Relaxed structures from a DFT study of C on P's site in In4AsP3 (P-43m)

They can include metastable forms and reference structures, such as a clean host or a free molecule. Learned potentials proposed many of the starting structures, and made any amorphous part.

A periodic cell (As6CIn24P17, net moment 1 μB), relaxed in DD-RSH-CAM:
48
Lattice="-5.9341 -5.9341 5.9341 -5.9341 5.9341 5.9341 -5.9341 0 -11.8683" pbc="T T T"
P -8.782 0.114 -8.974
In -7.037 1.515 -7.673
In -10.248 -1.387 -7.515
P -8.844 -2.929 -6.056
P -8.826 2.839 -6.131
As -11.844 -0.013 -5.952
As -6.06 -0.014 -5.771
In -10.648 -4.074 -4.722
In -10.312 1.495 -4.467
In -13.31 -1.608 -4.438
In -4.456 1.502 -4.386
In -7.525 -1.565 -4.343
P -2.993 -0.023 -2.97
P -11.806 3.003 -3.009
P -9.027 -0.094 -2.923
P -6.038 2.975 -2.934
P -9.634 -5.203 -2.575
C -10.952 -3.849 -2.577
In -10.374 -1.897 -1.627
In -13.342 1.486 -1.615
In -4.463 -1.533 -1.524
In -7.553 1.45 -1.501
In -7.546 -4.353 -1.363
In -10.468 4.521 -1.408
As -11.802 -0.079 -0.168
As -5.936 0.026 -0.016
P -8.964 2.982 -0.019
P -8.887 -2.876 0.209
In -13.219 -1.72 1.195
In -10.419 1.484 1.477
In -4.393 1.552 1.451
In -7.472 4.401 1.504
In -7.398 -1.414 1.6
P -5.923 2.965 2.946
P -5.877 -2.91 2.988
P -8.932 0.06 2.987
P -11.926 2.898 3.001
In -7.447 -4.417 4.352
In -10.409 -1.467 4.4
In -7.435 1.534 4.44
P -8.901 -2.937 5.848
As -11.921 0 5.938
P -8.902 2.985 5.931
In -10.382 1.527 7.418
In -7.412 4.444 7.402
P -8.864 -0.015 8.8
In -10.294 -1.503 10.291
As -11.866 -0.011 11.763

A periodic cell (As6CIn24P17, charge +2, net moment 1 μB), relaxed in DD-RSH-CAM:
48
Lattice="-5.9341 -5.9341 5.9341 -5.9341 5.9341 5.9341 -5.9341 0 -11.8683" pbc="T T T"
P -8.794 0.085 -8.962
In -7.099 1.447 -7.609
In -10.235 -1.458 -7.535
P -8.828 2.833 -6.123
P -8.819 -2.937 -6.016
As -11.763 0.015 -5.993
As -6.013 -0.018 -5.745
In -10.556 -4.17 -4.711
In -10.276 1.496 -4.435
In -7.488 -1.56 -4.325
P -11.83 2.983 -3.038
P -8.989 -0.092 -2.923
P -2.961 -0.04 -2.949
P -5.993 2.916 -2.922
C -11.01 -3.802 -2.482
P -9.753 -5.094 -2.382
In -10.322 -1.831 -1.592
In -13.326 1.49 -1.6
In -4.443 -1.54 -1.519
In -7.534 1.439 -1.482
In -7.479 -4.28 -1.384
In -10.533 4.452 -1.423
As -11.788 -0.071 -0.167
P -8.954 2.994 -0.05
As -5.918 0.011 -0.018
P -8.864 -2.88 0.212
In -13.094 -1.826 1.156
In -10.368 1.475 1.461
In -4.425 1.523 1.489
In -7.476 4.401 1.491
In -10.326 -4.448 1.567
In -7.385 -1.403 1.596
P -5.932 2.973 2.941
P -5.888 -2.919 2.978
P -8.916 0.048 2.991
P -11.875 2.902 2.966
In -7.409 -4.432 4.343
In -10.418 -1.472 4.368
In -7.434 1.546 4.418
P -8.935 -3.001 5.834
As -11.94 -0.017 5.9
P -8.906 2.959 5.927
As -5.935 5.907 5.873
In -7.744 -1.196 7.061
In -10.439 1.539 7.379
In -7.45 4.422 7.403
P -8.945 0.036 8.865
In -10.326 -1.537 10.316
